Relaxed structures: Pmmn CrSBr(001) on P63/mmc MoSe2(0001)

4 cells of CrSBr(001) on 7 of MoSe2(0001), with [110] along [1-100]; the film is strained by +3.0% and −3.6% in the plane and +0.4% along its normal. The learned potential PET-MAD placed the film on the substrate, for up to three pairs of terminations. DFT then relaxed up to 6 Å on each side of the interface, with the rest of the substrate held and the rest of the film rigid, and the same atoms of each slab alone.

The interface (24 Br, 24 Cr, 28 Mo, 24 S and 56 Se atoms), relaxed in r2SCAN+rVV10:
156
Lattice="0 5.733 0 -11.5849 -2.8665 0 0 0 61.44" pbc="T T F"
Se -9.925 -1.911 6.655
Se -11.58 0.955 6.655
Se -8.27 0.955 6.655
Se -4.96 0.955 6.655
Se -1.65 0.955 6.655
Se -6.615 3.822 6.655
Se -3.305 3.822 6.655
Mo -11.582 -0.956 8.31
Mo -8.272 -0.956 8.31
Mo -4.962 -0.956 8.31
Mo -9.927 1.91 8.31
Mo -6.617 1.91 8.31
Mo -3.307 1.91 8.31
Mo -1.652 4.777 8.31
Se -9.928 -1.912 9.959
Se -11.583 0.954 9.959
Se -8.273 0.954 9.959
Se -4.963 0.954 9.959
Se -1.653 0.954 9.959
Se -6.617 3.821 9.959
Se -3.308 3.821 9.959
Se -8.275 -0.956 13.244
Se -4.965 -0.956 13.244
Se -9.93 1.911 13.244
Se -6.62 1.911 13.244
Se -3.31 1.911 13.244
Se 0 1.911 13.244
Se -1.655 4.777 13.244
Mo -9.93 -1.911 14.903
Mo -8.275 0.955 14.903
Mo -4.965 0.956 14.903
Mo -1.655 0.956 14.903
Mo -6.62 3.822 14.903
Mo -3.31 3.822 14.903
Mo 0 3.822 14.903
Se -8.275 -0.956 16.562
Se -4.965 -0.956 16.562
Se -9.93 1.911 16.562
Se -6.62 1.911 16.562
Se -3.31 1.911 16.562
Se 0 1.911 16.562
Se -1.655 4.777 16.562
Se -9.93 -1.911 19.807
Se -8.275 0.955 19.807
Se -4.965 0.956 19.807
Se -1.655 0.956 19.807
Se -6.62 3.822 19.807
Se -3.31 3.822 19.807
Se 0 3.822 19.807
Mo -8.275 -0.956 21.466
Mo -4.965 -0.956 21.466
Mo -9.93 1.911 21.466
Mo -6.62 1.911 21.466
Mo -3.31 1.911 21.466
Mo 0 1.911 21.466
Mo -1.655 4.777 21.466
Se -9.93 -1.911 23.125
Se -8.275 0.955 23.125
Se -4.965 0.956 23.125
Se -1.655 0.956 23.125
Se -6.62 3.822 23.125
Se -3.31 3.822 23.125
Se 0 3.822 23.125
Se -8.276 -0.95 26.397
Se -4.957 -0.946 26.412
Se -9.935 1.913 26.401
Se -6.615 1.918 26.403
Se -3.307 1.92 26.419
Se -0.006 1.913 26.41
Se -1.66 4.783 26.417
Mo -9.926 -1.909 28.058
Mo -8.277 0.96 28.054
Mo -4.964 0.965 28.069
Mo -1.657 0.959 28.075
Mo -6.622 3.834 28.056
Mo -3.31 3.828 28.079
Mo -0.001 3.825 28.065
Se -11.573 -0.956 29.714
Se -8.275 -0.946 29.716
Se -4.977 -0.946 29.723
Se -9.928 1.911 29.714
Se -6.629 1.927 29.707
Se -3.312 1.916 29.739
Se -1.649 4.78 29.734
Br -6.497 1.027 33.188
Br -0.71 2.484 33.187
Br -9.39 3.202 33.182
Br -3.595 4.626 33.183
Cr -10.842 -1.463 34.95
Cr -7.944 2.117 34.949
Cr -5.047 -0.035 34.952
Cr -2.152 3.553 34.953
S -9.393 0.327 35.407
S -3.6 1.759 35.407
S -6.495 3.907 35.407
S -0.704 5.344 35.407
S -9.392 3.194 36.549
S -6.497 1.042 36.551
S -0.703 2.477 36.553
S -3.6 4.626 36.553
Cr -7.944 -0.749 37.008
Cr -2.152 0.685 37.009
Cr -10.84 1.402 37.008
Cr -5.048 2.833 37.009
Br -9.392 0.326 38.764
Br -3.6 1.76 38.764
Br -6.496 3.909 38.764
Br -0.704 5.343 38.764
Br -6.496 1.043 41.175
Br -0.704 2.476 41.175
Br -9.392 3.193 41.175
Br -3.6 4.626 41.175
Cr -10.841 -1.465 42.958
Cr -5.048 -0.032 42.958
Cr -7.944 2.118 42.958
Cr -2.152 3.551 42.958
S -9.392 0.326 43.364
S -3.6 1.76 43.364
S -6.496 3.909 43.364
S -0.704 5.343 43.364
S -6.496 1.043 44.577
S -0.704 2.476 44.577
S -9.392 3.193 44.577
S -3.6 4.626 44.577
Cr -7.944 -0.749 44.982
Cr -2.152 0.685 44.982
Cr -10.841 1.401 44.982
Cr -5.048 2.834 44.982
Br -9.392 0.326 46.766
Br -3.6 1.76 46.766
Br -6.496 3.909 46.766
Br -0.704 5.343 46.766
Br -6.496 1.043 49.177
Br -0.704 2.476 49.177
Br -9.392 3.193 49.177
Br -3.6 4.626 49.177
Cr -10.841 -1.465 50.961
Cr -5.048 -0.032 50.961
Cr -7.944 2.118 50.961
Cr -2.152 3.551 50.961
S -9.392 0.326 51.366
S -3.6 1.76 51.366
S -6.496 3.909 51.366
S -0.704 5.343 51.366
S -6.496 1.043 52.579
S -0.704 2.476 52.579
S -9.392 3.193 52.579
S -3.6 4.626 52.579
Cr -7.944 -0.749 52.984
Cr -2.152 0.685 52.984
Cr -10.841 1.401 52.984
Cr -5.048 2.834 52.984
Br -9.392 0.326 54.768
Br -3.6 1.76 54.768
Br -6.496 3.909 54.768
Br -0.704 5.343 54.768

The strained slab of Pmmn CrSBr(001) alone (24 Br, 24 Cr and 24 S atoms), relaxed in r2SCAN+rVV10:
72
Lattice="0 5.733 0 -11.5849 -2.8665 0 0 0 35.84" pbc="T T F"
Br -6.494 1.043 7.131
Br -0.702 2.477 7.131
Br -9.39 3.193 7.131
Br -3.598 4.627 7.131
Cr -10.839 -1.465 8.893
Cr -5.046 -0.032 8.893
Cr -7.943 2.118 8.893
Cr -2.15 3.551 8.893
S -9.391 0.327 9.355
S -3.599 1.76 9.355
S -6.495 3.91 9.355
S -0.703 5.343 9.355
S -6.495 1.043 10.495
S -0.702 2.476 10.495
S -9.391 3.193 10.495
S -3.598 4.626 10.495
Cr -7.944 -0.748 10.955
Cr -2.151 0.685 10.955
Cr -10.84 1.402 10.955
Cr -5.047 2.835 10.955
Br -9.393 0.326 12.714
Br -3.6 1.76 12.714
Br -6.496 3.909 12.714
Br -0.704 5.343 12.714
Br -6.496 1.043 15.124
Br -0.704 2.476 15.124
Br -9.393 3.193 15.124
Br -3.6 4.626 15.124
Cr -10.841 -1.465 16.908
Cr -5.048 -0.032 16.908
Cr -7.944 2.118 16.908
Cr -2.152 3.551 16.908
S -9.393 0.326 17.314
S -3.6 1.76 17.314
S -6.496 3.909 17.314
S -0.704 5.343 17.314
S -6.496 1.043 18.526
S -0.704 2.476 18.526
S -9.393 3.193 18.526
S -3.6 4.626 18.526
Cr -7.944 -0.749 18.932
Cr -2.152 0.685 18.932
Cr -10.841 1.401 18.932
Cr -5.048 2.834 18.932
Br -9.393 0.326 20.716
Br -3.6 1.76 20.716
Br -6.496 3.909 20.716
Br -0.704 5.343 20.716
Br -6.496 1.043 23.127
Br -0.704 2.476 23.127
Br -9.393 3.193 23.127
Br -3.6 4.626 23.127
Cr -10.841 -1.465 24.91
Cr -5.048 -0.032 24.91
Cr -7.944 2.118 24.91
Cr -2.152 3.551 24.91
S -9.393 0.326 25.316
S -3.6 1.76 25.316
S -6.496 3.909 25.316
S -0.704 5.343 25.316
S -6.496 1.043 26.528
S -0.704 2.476 26.528
S -9.393 3.193 26.528
S -3.6 4.626 26.528
Cr -7.944 -0.749 26.934
Cr -2.152 0.685 26.934
Cr -10.841 1.401 26.934
Cr -5.048 2.834 26.934
Br -9.393 0.326 28.718
Br -3.6 1.76 28.718
Br -6.496 3.909 28.718
Br -0.704 5.343 28.718
